Relaxed structures from a DFT study of F on C's site at the Si core of the basal 30° Shockley partial in SiC (P63mc)

They can include metastable forms and reference structures, such as a clean host or a free molecule. Learned potentials proposed many of the starting structures, and made any amorphous part.

The defect in the perfect supercell (C447FSi448, charge +2, net moment 1 μB), relaxed in r2SCAN:
896
Lattice="18.6574 -20.1532 -1.5388 18.6574 20.1532 1.5388 0 0 12.3107" pbc="T T T"
Si 17.754 -17.627 -0.008
C 17.772 -15.745 -0.003
Si 15.988 -15.111 -0.001
Si 21.328 -15.105 -0.004
C 15.993 -13.229 -0.001
C 21.324 -13.226 -0.002
Si 14.213 -12.594 0
Si 19.546 -12.591 -0.002
Si 24.88 -12.591 -0.001
C 14.215 -10.702 0
C 19.546 -10.701 -0.001
C 24.877 -10.7 0
Si 10.661 -10.078 0.001
Si 15.991 -10.075 0
Si 21.323 -10.074 -0.001
Si 26.654 -10.076 0
C 10.661 -8.19 0.001
C 15.992 -8.19 0
C 21.322 -8.189 0
C 26.653 -8.189 0.002
Si 7.11 -7.562 0.001
Si 12.439 -7.558 0
Si 17.769 -7.557 0
Si 23.099 -7.557 0.001
Si 28.428 -7.559 0.003
C 7.107 -5.664 0.001
C 12.438 -5.664 0
C 17.769 -5.664 0
C 23.099 -5.663 0.001
C 28.429 -5.664 0.003
Si 5.335 -5.046 -0.001
Si 10.663 -5.041 0
Si 15.992 -5.039 0
Si 21.322 -5.039 0.001
Si 26.651 -5.04 0.003
Si 31.977 -5.045 0.005
C 5.326 -3.151 0.002
C 10.661 -3.151 0
C 15.992 -3.152 0
C 21.322 -3.151 0.001
C 26.652 -3.152 0.003
C 31.983 -3.152 0.005
Si 3.559 -2.531 -0.008
Si 8.889 -2.521 -0.001
Si 14.217 -2.521 0
Si 19.546 -2.52 0.001
Si 24.874 -2.52 0.002
Si 30.201 -2.522 0.004
C 3.576 -0.63 -0.034
C 8.887 -0.625 -0.003
C 14.216 -0.626 0
C 19.546 -0.626 0.001
C 24.876 -0.626 0.002
C 30.207 -0.626 0.003
C 35.551 -0.622 0.009
Si 15.994 -0.003 0
Si 21.322 -0.002 0.001
Si 26.65 -0.002 0.002
Si 31.976 0.001 0.003
C 18.67 -18.3 1.515
Si 20.447 -17.627 1.543
C 15.103 -15.742 1.537
C 20.434 -15.745 1.533
Si 18.659 -15.109 1.534
C 13.327 -13.228 1.539
C 18.658 -13.229 1.536
C 23.99 -13.223 1.538
Si 16.879 -12.593 1.538
Si 22.214 -12.591 1.538
C 11.55 -10.702 1.54
C 16.881 -10.703 1.538
C 22.211 -10.701 1.538
Si 13.326 -10.077 1.539
Si 18.657 -10.075 1.538
Si 23.989 -10.075 1.539
C 7.996 -8.189 1.54
C 13.326 -8.19 1.539
C 18.657 -8.189 1.539
C 23.988 -8.189 1.539
C 29.318 -8.19 1.541
Si 9.774 -7.56 1.54
Si 15.104 -7.557 1.539
Si 20.434 -7.556 1.539
Si 25.764 -7.557 1.54
C 9.772 -5.664 1.539
C 15.103 -5.664 1.539
C 20.434 -5.664 1.54
C 25.764 -5.664 1.541
C 31.094 -5.665 1.544
Si 7.999 -5.042 1.539
Si 13.328 -5.04 1.539
Si 18.657 -5.039 1.539
Si 23.986 -5.039 1.54
Si 29.314 -5.042 1.542
C 7.995 -3.151 1.538
C 13.327 -3.152 1.539
C 18.657 -3.151 1.54
C 23.988 -3.151 1.54
C 29.318 -3.152 1.542
Si 6.225 -2.523 1.538
Si 11.553 -2.521 1.539
Si 16.881 -2.52 1.539
Si 22.21 -2.52 1.54
Si 27.538 -2.521 1.541
Si 32.861 -2.524 1.544
C 6.223 -0.624 1.534
C 11.551 -0.626 1.538
C 16.881 -0.626 1.539
C 22.211 -0.626 1.54
C 27.541 -0.626 1.541
C 32.877 -0.627 1.541
Si 8.011 0.002 1.536
Si 13.331 -0.002 1.539
Si 18.658 -0.003 1.54
Si 23.986 -0.002 1.54
Si 29.313 -0.001 1.541
Si 34.637 0.008 1.543
Si 2.921 0.121 1.494
C 2.679 1.93 1.526
C 8 1.889 1.536
C 13.328 1.886 1.539
C 18.658 1.886 1.54
C 23.988 1.886 1.54
C 29.318 1.886 1.54
C 34.65 1.886 1.538
Si 9.782 2.521 1.538
Si 15.106 2.517 1.54
Si 20.434 2.516 1.54
Si 25.763 2.518 1.541
Si 31.089 2.521 1.54
Si 4.484 2.554 1.532
C 4.451 4.429 1.535
C 9.775 4.414 1.538
C 15.104 4.412 1.54
C 20.435 4.412 1.54
C 25.765 4.412 1.54
C 31.095 4.413 1.539
Si 8.003 5.042 1.537
Si 13.329 5.035 1.539
Si 18.658 5.033 1.54
Si 23.987 5.035 1.54
Si 29.315 5.038 1.54
C 7.997 6.927 1.538
C 13.327 6.924 1.54
C 18.658 6.924 1.541
C 23.988 6.925 1.541
C 29.319 6.925 1.54
Si 11.551 7.556 1.54
Si 16.881 7.551 1.541
Si 22.212 7.552 1.541
Si 27.541 7.556 1.54
C 16.88 9.449 1.542
C 22.212 9.449 1.541
C 11.549 9.451 1.54
C 27.542 9.451 1.54
Si 13.326 10.071 1.541
Si 18.657 10.065 1.542
Si 23.989 10.07 1.541
C 13.325 11.962 1.543
C 18.657 11.96 1.543
C 23.988 11.964 1.541
Si 15.1 12.587 1.543
Si 20.435 12.579 1.541
C 15.102 14.487 1.545
C 20.434 14.485 1.542
Si 18.652 15.076 1.543
Si 16.869 17.626 1.547
C 18.657 17.009 1.555
Si 17.757 -17.63 3.088
C 17.772 -15.747 3.069
Si 15.987 -15.113 3.075
Si 21.327 -15.11 3.076
C 15.993 -13.23 3.076
C 21.323 -13.228 3.074
Si 14.213 -12.595 3.078
Si 19.547 -12.592 3.075
Si 24.88 -12.591 3.078
C 14.216 -10.703 3.078
C 19.546 -10.702 3.076
C 24.877 -10.7 3.078
Si 10.661 -10.078 3.079
Si 15.992 -10.076 3.077
Si 21.323 -10.075 3.077
Si 26.654 -10.076 3.078
C 10.661 -8.19 3.078
C 15.992 -8.19 3.078
C 21.322 -8.189 3.078
C 26.653 -8.189 3.079
Si 7.109 -7.561 3.079
Si 12.439 -7.558 3.078
Si 17.769 -7.557 3.077
Si 23.099 -7.557 3.078
Si 28.428 -7.559 3.08
C 7.106 -5.663 3.078
C 12.438 -5.664 3.078
C 17.769 -5.664 3.078
C 23.099 -5.663 3.079
C 28.429 -5.664 3.081
Si 5.334 -5.045 3.082
Si 10.663 -5.041 3.078
Si 15.992 -5.039 3.078
Si 21.322 -5.039 3.078
Si 26.651 -5.04 3.08
Si 31.977 -5.046 3.083
C 10.661 -3.151 3.077
C 15.992 -3.152 3.078
C 21.322 -3.151 3.079
C 26.653 -3.152 3.08
C 31.982 -3.154 3.083
C 5.325 -3.148 3.076
Si 3.558 -2.527 3.086
Si 8.889 -2.521 3.077
Si 14.217 -2.521 3.078
Si 19.546 -2.52 3.078
Si 24.874 -2.52 3.079
Si 30.2 -2.522 3.081
C 3.542 -0.621 3.065
C 8.886 -0.625 3.076
C 14.216 -0.626 3.078
C 19.546 -0.626 3.079
C 24.876 -0.626 3.079
C 30.206 -0.627 3.079
C 35.515 -0.644 3.093
Si 5.361 0.009 3.077
Si 10.668 -0.001 3.077
Si 15.994 -0.003 3.078
Si 21.322 -0.002 3.079
Si 26.65 -0.002 3.08
Si 31.974 -0.001 3.08
C 5.336 1.892 3.074
C 10.663 1.887 3.077
C 15.993 1.886 3.078
C 21.323 1.886 3.079
C 26.653 1.886 3.079
C 31.983 1.885 3.079
Si 7.123 2.526 3.077
Si 12.443 2.518 3.078
Si 17.77 2.516 3.079
Si 23.099 2.517 3.079
Si 28.426 2.519 3.079
Si 33.751 2.523 3.079
C 7.111 4.416 3.076
C 12.44 4.412 3.078
C 17.769 4.412 3.079
C 23.1 4.412 3.079
C 28.43 4.412 3.079
Si 5.34 5.049 3.079
Si 10.665 5.038 3.078
Si 15.993 5.034 3.079
Si 21.323 5.033 3.079
Si 26.651 5.036 3.079
Si 31.979 5.04 3.078
C 10.662 6.926 3.078
C 15.992 6.923 3.08
C 21.323 6.924 3.08
C 26.654 6.925 3.079
Si 8.887 7.559 3.078
Si 14.215 7.553 3.079
Si 19.546 7.551 3.08
Si 24.876 7.554 3.079
Si 30.205 7.557 3.078
C 14.214 9.449 3.08
C 19.546 9.448 3.081
C 8.884 9.452 3.078
C 24.877 9.451 3.08
Si 10.661 10.074 3.079
Si 15.99 10.066 3.081
Si 21.323 10.066 3.08
Si 26.654 10.073 3.079
C 15.989 11.959 3.082
C 21.323 11.96 3.081
Si 12.435 12.591 3.081
Si 17.764 12.575 3.083
Si 23.102 12.585 3.08
C 17.765 14.479 3.087
C 23.1 14.49 3.08
Si 15.983 15.1 3.084
Si 21.326 15.076 3.083
C 15.99 17.001 3.084
C 21.313 17.009 3.084
Si 19.52 17.381 3.127
Si 37.19 0.033 3.288
F 19.357 19.185 3.431
C 18.658 -18.27 4.613
Si 20.437 -17.628 4.616
C 15.103 -15.74 4.615
C 20.435 -15.741 4.612
Si 18.66 -15.111 4.613
C 13.327 -13.228 4.616
C 18.657 -13.229 4.613
C 23.989 -13.226 4.614
Si 16.879 -12.593 4.615
Si 22.214 -12.592 4.614
C 11.55 -10.702 4.617
C 16.881 -10.702 4.616
C 22.211 -10.701 4.615
Si 13.326 -10.077 4.617
Si 18.657 -10.075 4.615
Si 23.989 -10.075 4.616
C 7.996 -8.189 4.618
C 13.326 -8.19 4.617
C 18.657 -8.189 4.616
C 23.988 -8.189 4.617
C 29.318 -8.19 4.619
Si 9.774 -7.559 4.617
Si 15.104 -7.557 4.616
Si 20.434 -7.556 4.617
Si 25.764 -7.557 4.618
C 9.772 -5.664 4.617
C 15.103 -5.664 4.617
C 20.434 -5.664 4.617
C 25.764 -5.664 4.619
C 31.094 -5.666 4.622
Si 7.999 -5.042 4.618
Si 13.328 -5.04 4.617
Si 18.657 -5.039 4.617
Si 23.986 -5.039 4.618
Si 29.314 -5.042 4.62
C 7.994 -3.151 4.615
C 13.327 -3.152 4.616
C 18.657 -3.151 4.617
C 23.988 -3.151 4.618
C 29.317 -3.152 4.62
Si 6.224 -2.523 4.618
Si 11.553 -2.521 4.616
Si 16.881 -2.52 4.617
Si 22.21 -2.52 4.618
Si 27.538 -2.521 4.619
Si 32.858 -2.528 4.626
C 0.887 -0.643 4.64
C 6.22 -0.626 4.614
C 11.551 -0.626 4.615
C 16.881 -0.626 4.617
C 22.211 -0.626 4.618
C 27.541 -0.626 4.618
C 32.859 -0.631 4.624
Si 2.668 0.009 4.621
Si 8.007 0.001 4.615
Si 13.331 -0.002 4.616
Si 18.658 -0.003 4.617
Si 23.987 -0.002 4.618
Si 29.313 -0.002 4.619
Si 34.613 -0.002 4.644
C 2.666 1.886 4.612
C 7.999 1.888 4.615
C 13.328 1.886 4.617
C 18.658 1.886 4.618
C 23.988 1.886 4.618
C 29.318 1.886 4.618
C 34.647 1.882 4.616
Si 4.452 2.527 4.616
Si 9.78 2.52 4.616
Si 15.106 2.517 4.617
Si 20.435 2.516 4.618
Si 25.763 2.518 4.618
Si 31.089 2.52 4.618
C 4.443 4.415 4.613
C 9.775 4.413 4.616
C 15.104 4.412 4.618
C 20.435 4.412 4.618
C 25.765 4.412 4.618
C 31.095 4.412 4.617
Si 8.002 5.041 4.617
Si 13.329 5.035 4.617
Si 18.658 5.033 4.618
Si 23.987 5.035 4.618
Si 29.315 5.038 4.617
C 7.997 6.927 4.616
C 13.327 6.924 4.618
C 18.658 6.923 4.619
C 23.988 6.925 4.618
C 29.319 6.925 4.617
Si 11.551 7.556 4.617
Si 16.88 7.551 4.619
Si 22.211 7.552 4.619
Si 27.541 7.556 4.618
C 16.879 9.448 4.62
C 22.211 9.449 4.62
C 11.549 9.45 4.618
C 27.542 9.451 4.618
Si 13.325 10.071 4.619
Si 18.656 10.064 4.621
Si 23.989 10.07 4.619
C 13.325 11.961 4.62
C 18.655 11.958 4.623
C 23.988 11.963 4.619
Si 15.099 12.585 4.622
Si 20.435 12.575 4.623
C 15.101 14.486 4.623
C 20.432 14.479 4.624
Si 18.642 15.051 4.646
Si 16.855 17.601 4.634
C 18.634 16.948 4.658
Si 17.761 -17.624 6.149
C 17.768 -15.738 6.15
C 3.553 -0.626 6.145
Si 15.988 -15.109 6.153
Si 21.327 -15.109 6.151
C 15.992 -13.226 6.154
C 21.323 -13.226 6.152
Si 14.213 -12.593 6.155
Si 19.547 -12.591 6.152
Si 24.88 -12.593 6.154
C 14.215 -10.701 6.155
C 19.546 -10.701 6.153
C 24.877 -10.701 6.155
Si 10.661 -10.078 6.156
Si 15.991 -10.075 6.155
Si 21.323 -10.074 6.154
Si 26.654 -10.077 6.156
C 10.661 -8.189 6.156
C 15.992 -8.189 6.155
C 21.322 -8.189 6.155
C 26.653 -8.189 6.157
Si 7.109 -7.561 6.157
Si 12.439 -7.558 6.155
Si 17.769 -7.557 6.155
Si 23.099 -7.556 6.156
Si 28.428 -7.559 6.158
C 7.107 -5.664 6.156
C 12.438 -5.664 6.155
C 17.769 -5.664 6.155
C 23.099 -5.663 6.157
C 28.429 -5.664 6.159
Si 5.334 -5.045 6.158
Si 10.663 -5.041 6.155
Si 15.992 -5.04 6.155
Si 21.322 -5.039 6.156
Si 26.651 -5.04 6.158
Si 31.977 -5.046 6.163
C 5.33 -3.152 6.155
C 10.661 -3.152 6.155
C 15.992 -3.152 6.156
C 21.323 -3.151 6.156
C 26.653 -3.152 6.158
C 31.98 -3.155 6.163
Si 3.56 -2.524 6.16
Si 8.888 -2.521 6.155
Si 14.217 -2.521 6.155
Si 19.546 -2.52 6.156
Si 24.874 -2.52 6.157
Si 30.199 -2.522 6.161
C 8.886 -0.626 6.153
C 14.216 -0.626 6.155
C 19.546 -0.626 6.156
C 24.876 -0.626 6.157
C 30.202 -0.627 6.159
C 35.533 -0.63 6.163
Si 5.338 0.002 6.153
Si 10.667 -0.001 6.154
Si 15.994 -0.003 6.156
Si 21.323 -0.003 6.157
Si 26.65 -0.002 6.158
Si 31.969 -0.001 6.163
Si 37.303 0 6.186
C 5.332 1.888 6.151
C 10.663 1.887 6.154
C 15.993 1.886 6.156
C 21.323 1.886 6.157
C 26.653 1.886 6.157
C 31.982 1.886 6.157
Si 7.115 2.522 6.154
Si 12.443 2.518 6.155
Si 17.77 2.516 6.157
Si 23.099 2.517 6.157
Si 28.426 2.519 6.157
Si 33.751 2.523 6.158
C 7.109 4.414 6.153
C 12.439 4.412 6.156
C 17.77 4.412 6.157
C 23.1 4.412 6.157
C 28.43 4.412 6.156
Si 5.336 5.043 6.154
Si 10.665 5.037 6.155
Si 15.993 5.034 6.157
Si 21.323 5.033 6.157
Si 26.651 5.036 6.157
Si 31.979 5.04 6.155
C 10.662 6.925 6.156
C 15.992 6.923 6.158
C 21.323 6.924 6.158
C 26.654 6.925 6.157
Si 8.887 7.558 6.155
Si 14.215 7.552 6.157
Si 19.546 7.55 6.158
Si 24.876 7.554 6.157
Si 30.205 7.558 6.156
C 14.213 9.448 6.158
C 19.546 9.448 6.16
C 8.884 9.452 6.156
C 24.877 9.451 6.157
Si 10.661 10.074 6.157
Si 15.989 10.065 6.159
Si 21.323 10.066 6.16
Si 26.654 10.073 6.157
C 15.987 11.956 6.161
C 21.323 11.959 6.161
Si 12.435 12.591 6.16
Si 17.762 12.572 6.168
Si 23.101 12.588 6.159
C 17.758 14.468 6.178
C 23.099 14.488 6.157
Si 15.981 15.096 6.168
Si 21.325 15.1 6.163
C 15.984 16.991 6.17
C 21.321 17.002 6.158
Si 19.544 17.601 6.184
Si 18.647 -20.146 7.663
C 18.658 -18.262 7.686
Si 20.437 -17.623 7.682
C 15.102 -15.738 7.692
C 20.435 -15.736 7.69
Si 18.659 -15.102 7.685
C 13.326 -13.227 7.694
C 18.658 -13.223 7.69
C 23.989 -13.225 7.692
Si 16.879 -12.59 7.692
Si 22.214 -12.59 7.691
C 11.549 -10.702 7.695
C 16.88 -10.7 7.693
C 22.211 -10.7 7.693
Si 13.326 -10.076 7.694
Si 18.657 -10.074 7.693
Si 23.989 -10.074 7.693
C 7.996 -8.19 7.695
C 13.326 -8.189 7.694
C 18.657 -8.189 7.694
C 23.988 -8.188 7.695
C 29.317 -8.19 7.697
Si 9.774 -7.56 7.695
Si 15.104 -7.557 7.694
Si 20.434 -7.556 7.694
Si 25.764 -7.557 7.696
C 9.773 -5.664 7.694
C 15.103 -5.664 7.694
C 20.434 -5.663 7.695
C 25.764 -5.664 7.696
C 31.093 -5.666 7.701
Si 7.999 -5.042 7.695
Si 13.328 -5.04 7.694
Si 18.657 -5.039 7.694
Si 23.986 -5.039 7.696
Si 29.314 -5.042 7.699
C 7.996 -3.152 7.694
C 13.327 -3.152 7.694
C 18.657 -3.151 7.695
C 23.988 -3.151 7.696
C 29.317 -3.152 7.699
Si 6.225 -2.522 7.693
Si 11.552 -2.521 7.694
Si 16.881 -2.52 7.694
Si 22.21 -2.52 7.695
Si 27.537 -2.521 7.697
Si 32.864 -2.524 7.701
C 0.894 -0.632 7.694
C 6.221 -0.626 7.688
C 11.552 -0.626 7.692
C 16.881 -0.626 7.695
C 22.211 -0.626 7.695
C 27.54 -0.626 7.697
C 32.868 -0.627 7.699
Si 2.672 0.002 7.687
Si 8.004 0 7.69
Si 13.331 -0.002 7.693
Si 18.658 -0.003 7.695
Si 23.987 -0.002 7.696
Si 29.312 -0.001 7.698
Si 34.635 0 7.698
C 2.667 1.887 7.688
C 7.998 1.887 7.691
C 13.328 1.886 7.694
C 18.658 1.886 7.695
C 23.988 1.886 7.696
C 29.317 1.886 7.696
C 34.648 1.887 7.694
Si 4.449 2.525 7.689
Si 9.779 2.52 7.693
Si 15.106 2.517 7.695
Si 20.435 2.516 7.696
Si 25.763 2.518 7.696
Si 31.088 2.521 7.695
C 4.444 4.415 7.691
C 9.774 4.413 7.694
C 15.104 4.412 7.696
C 20.435 4.412 7.696
C 25.765 4.412 7.696
C 31.095 4.413 7.694
Si 8.001 5.04 7.692
Si 13.329 5.035 7.695
Si 18.658 5.033 7.696
Si 23.987 5.035 7.696
Si 29.315 5.038 7.695
C 7.997 6.926 7.693
C 13.327 6.924 7.696
C 18.658 6.923 7.697
C 23.988 6.925 7.696
C 29.318 6.926 7.695
Si 11.551 7.556 7.695
Si 16.881 7.551 7.697
Si 22.212 7.552 7.697
Si 27.541 7.556 7.695
C 16.88 9.448 7.698
C 22.212 9.449 7.698
C 11.549 9.45 7.696
C 27.542 9.451 7.695
Si 13.325 10.07 7.697
Si 18.657 10.065 7.7
Si 23.989 10.071 7.697
C 13.324 11.961 7.698
C 18.657 11.957 7.703
C 23.988 11.963 7.697
Si 15.098 12.585 7.701
Si 20.434 12.584 7.699
C 15.098 14.484 7.704
C 20.432 14.486 7.699
Si 18.653 15.095 7.708
C 18.651 16.991 7.71
Si 16.871 17.623 7.707
Si 17.751 -17.6 9.2
C 17.766 -15.724 9.223
Si 15.984 -15.104 9.229
Si 21.329 -15.103 9.225
C 15.99 -13.224 9.232
C 21.324 -13.223 9.23
Si 14.211 -12.592 9.233
Si 19.547 -12.59 9.23
Si 24.88 -12.591 9.23
C 14.214 -10.701 9.233
C 19.546 -10.7 9.232
C 24.877 -10.7 9.232
Si 10.661 -10.078 9.234
Si 15.991 -10.075 9.232
Si 21.323 -10.074 9.232
Si 26.654 -10.076 9.233
C 10.661 -8.19 9.234
C 15.992 -8.189 9.233
C 21.322 -8.189 9.233
C 26.653 -8.189 9.235
Si 7.109 -7.561 9.234
Si 12.439 -7.558 9.233
Si 17.769 -7.557 9.233
Si 23.099 -7.556 9.233
Si 28.428 -7.559 9.236
C 7.107 -5.664 9.234
C 12.438 -5.664 9.233
C 17.769 -5.664 9.233
C 23.099 -5.663 9.234
C 28.429 -5.664 9.237
Si 5.335 -5.045 9.233
Si 10.663 -5.041 9.233
Si 15.992 -5.04 9.233
Si 21.322 -5.039 9.234
Si 26.65 -5.04 9.236
Si 31.978 -5.044 9.239
C 5.331 -3.152 9.233
C 10.661 -3.152 9.233
C 15.992 -3.152 9.233
C 21.322 -3.151 9.234
C 26.652 -3.152 9.236
C 31.983 -3.153 9.24
Si 3.562 -2.523 9.229
Si 8.889 -2.521 9.232
Si 14.217 -2.521 9.233
Si 19.546 -2.52 9.234
Si 24.874 -2.52 9.235
Si 30.201 -2.522 9.238
C 3.56 -0.625 9.222
C 8.889 -0.626 9.228
C 14.216 -0.626 9.233
C 19.546 -0.626 9.234
C 24.876 -0.626 9.235
C 30.206 -0.626 9.237
C 35.538 -0.626 9.235
Si 5.343 0.002 9.223
Si 10.669 -0.001 9.23
Si 15.994 -0.003 9.233
Si 21.322 -0.002 9.234
Si 26.65 -0.002 9.236
Si 31.974 0 9.235
C 5.334 1.888 9.228
C 10.664 1.887 9.231
C 15.993 1.886 9.234
C 21.323 1.886 9.234
C 26.653 1.887 9.235
C 31.982 1.887 9.234
Si 7.117 2.523 9.229
Si 12.443 2.518 9.232
Si 17.77 2.516 9.234
Si 23.099 2.517 9.235
Si 28.426 2.519 9.235
Si 33.75 2.526 9.229
C 7.11 4.415 9.231
C 12.44 4.412 9.233
C 17.769 4.411 9.235
C 23.1 4.412 9.235
C 28.43 4.413 9.234
Si 5.337 5.044 9.228
Si 10.666 5.038 9.232
Si 15.993 5.034 9.235
Si 21.323 5.033 9.235
Si 26.651 5.036 9.234
Si 31.978 5.041 9.232
C 10.662 6.925 9.233
C 15.992 6.924 9.235
C 21.323 6.924 9.235
C 26.654 6.925 9.234
Si 8.887 7.559 9.232
Si 14.216 7.553 9.235
Si 19.546 7.551 9.236
Si 24.876 7.554 9.235
Si 30.205 7.558 9.233
C 14.214 9.449 9.236
C 19.547 9.448 9.238
C 8.884 9.452 9.233
C 24.877 9.451 9.235
Si 10.661 10.074 9.235
Si 15.991 10.068 9.237
Si 21.323 10.068 9.236
Si 26.654 10.073 9.234
C 15.991 11.96 9.239
C 21.323 11.962 9.237
Si 12.435 12.591 9.237
Si 17.766 12.584 9.24
Si 23.101 12.589 9.235
C 17.766 14.484 9.244
C 23.099 14.488 9.235
Si 15.986 15.104 9.242
Si 21.326 15.105 9.236
C 15.989 16.998 9.243
C 21.322 17 9.235
Si 19.547 17.622 9.243
Si 18.568 -20.035 10.541
Si 20.447 -17.606 10.749
C 0.907 -0.63 10.742
Si 2.683 0.014 10.744
C 18.66 -18.223 10.755
C 15.104 -15.739 10.77
C 20.437 -15.73 10.765
Si 18.657 -15.105 10.767
C 13.327 -13.227 10.772
C 18.657 -13.226 10.77
C 23.99 -13.222 10.769
Si 16.878 -12.591 10.77
Si 22.214 -12.59 10.769
C 11.55 -10.702 10.773
C 16.88 -10.701 10.771
C 22.211 -10.7 10.771
Si 13.326 -10.076 10.772
Si 18.657 -10.074 10.771
Si 23.989 -10.075 10.771
C 7.996 -8.19 10.773
C 13.326 -8.189 10.772
C 18.657 -8.189 10.772
C 23.988 -8.188 10.772
C 29.318 -8.19 10.774
Si 9.774 -7.56 10.773
Si 15.104 -7.557 10.772
Si 20.434 -7.556 10.772
Si 25.764 -7.557 10.773
C 9.773 -5.664 10.772
C 15.103 -5.664 10.772
C 20.434 -5.663 10.773
C 25.764 -5.664 10.774
C 31.094 -5.665 10.777
Si 7.999 -5.043 10.772
Si 13.328 -5.04 10.772
Si 18.657 -5.039 10.772
Si 23.986 -5.039 10.773
Si 29.314 -5.042 10.776
C 7.996 -3.152 10.772
C 13.327 -3.152 10.772
C 18.657 -3.151 10.773
C 23.987 -3.151 10.774
C 29.318 -3.152 10.776
Si 6.226 -2.524 10.768
Si 11.553 -2.521 10.771
Si 16.881 -2.52 10.772
Si 22.21 -2.52 10.773
Si 27.538 -2.521 10.775
Si 32.865 -2.524 10.778
C 6.231 -0.626 10.759
C 11.551 -0.626 10.77
C 16.881 -0.626 10.772
C 22.211 -0.626 10.773
C 27.541 -0.626 10.775
C 32.871 -0.627 10.777
Si 8.013 0.001 10.765
Si 13.331 -0.002 10.771
Si 18.658 -0.003 10.773
Si 23.986 -0.002 10.774
Si 29.314 -0.001 10.775
Si 34.631 0.008 10.757
C 2.67 1.892 10.764
C 8.001 1.888 10.767
C 13.328 1.886 10.772
C 18.658 1.886 10.773
C 23.988 1.887 10.774
C 29.318 1.887 10.774
C 34.648 1.892 10.769
Si 4.455 2.53 10.762
Si 9.782 2.521 10.769
Si 15.106 2.517 10.772
Si 20.434 2.516 10.773
Si 25.763 2.518 10.774
Si 31.089 2.521 10.773
C 4.445 4.418 10.768
C 9.775 4.414 10.771
C 15.104 4.412 10.773
C 20.435 4.412 10.774
C 25.765 4.412 10.773
C 31.095 4.413 10.772
Si 8.003 5.042 10.768
Si 13.329 5.035 10.773
Si 18.658 5.033 10.774
Si 23.987 5.035 10.774
Si 29.315 5.038 10.773
C 7.997 6.927 10.771
C 13.327 6.925 10.773
C 18.658 6.923 10.774
C 23.989 6.925 10.774
C 29.319 6.926 10.773
Si 11.551 7.556 10.772
Si 16.881 7.552 10.774
Si 22.212 7.552 10.774
Si 27.541 7.556 10.773
C 16.881 9.449 10.775
C 22.212 9.45 10.775
C 11.55 9.451 10.773
C 27.542 9.451 10.773
Si 13.326 10.071 10.774
Si 18.657 10.067 10.776
Si 23.989 10.071 10.774
C 13.326 11.962 10.776
C 18.657 11.961 10.778
C 23.988 11.963 10.774
Si 15.1 12.588 10.777
Si 20.434 12.586 10.775
C 15.102 14.488 10.78
C 20.433 14.488 10.776
Si 18.657 15.103 10.777
C 18.656 16.999 10.785
Si 16.876 17.628 10.778
Si 5.377 0.009 12.293
Si 10.669 -0.001 12.309
C 5.34 1.893 12.303
C 10.664 1.887 12.309
C 15.993 1.886 12.311
C 21.323 1.886 12.312
C 26.653 1.887 12.313
C 31.984 1.887 12.312
Si 7.125 2.527 12.305
Si 12.443 2.518 12.31
Si 17.77 2.516 12.312
Si 23.099 2.517 12.312
Si 28.426 2.519 12.312
Si 33.751 2.526 12.308
C 7.112 4.417 12.308
C 12.44 4.413 12.311
C 17.769 4.412 12.312
C 23.1 4.412 12.312
C 28.43 4.413 12.312
Si 10.666 5.038 12.31
Si 15.993 5.034 12.312
Si 21.323 5.033 12.312
Si 26.651 5.036 12.312
Si 31.979 5.041 12.311
Si 5.341 5.05 12.303
C 10.662 6.926 12.311
C 15.992 6.924 12.313
C 21.323 6.924 12.313
C 26.654 6.925 12.312
Si 8.887 7.559 12.31
Si 14.216 7.554 12.312
Si 19.546 7.551 12.313
Si 24.876 7.554 12.312
Si 30.205 7.558 12.311
C 14.215 9.45 12.313
C 19.546 9.449 12.314
C 8.884 9.452 12.311
C 24.877 9.451 12.313
Si 10.661 10.074 12.312
Si 15.991 10.068 12.314
Si 21.323 10.067 12.313
Si 26.654 10.073 12.312
C 15.991 11.962 12.316
C 21.323 11.961 12.313
Si 12.435 12.591 12.314
Si 17.766 12.583 12.315
Si 23.101 12.588 12.312
C 17.766 14.488 12.317
C 23.099 14.489 12.312
Si 15.985 15.106 12.317
Si 21.326 15.103 12.31
C 15.994 17.003 12.321
C 21.323 17.003 12.313
Si 19.553 17.622 12.31
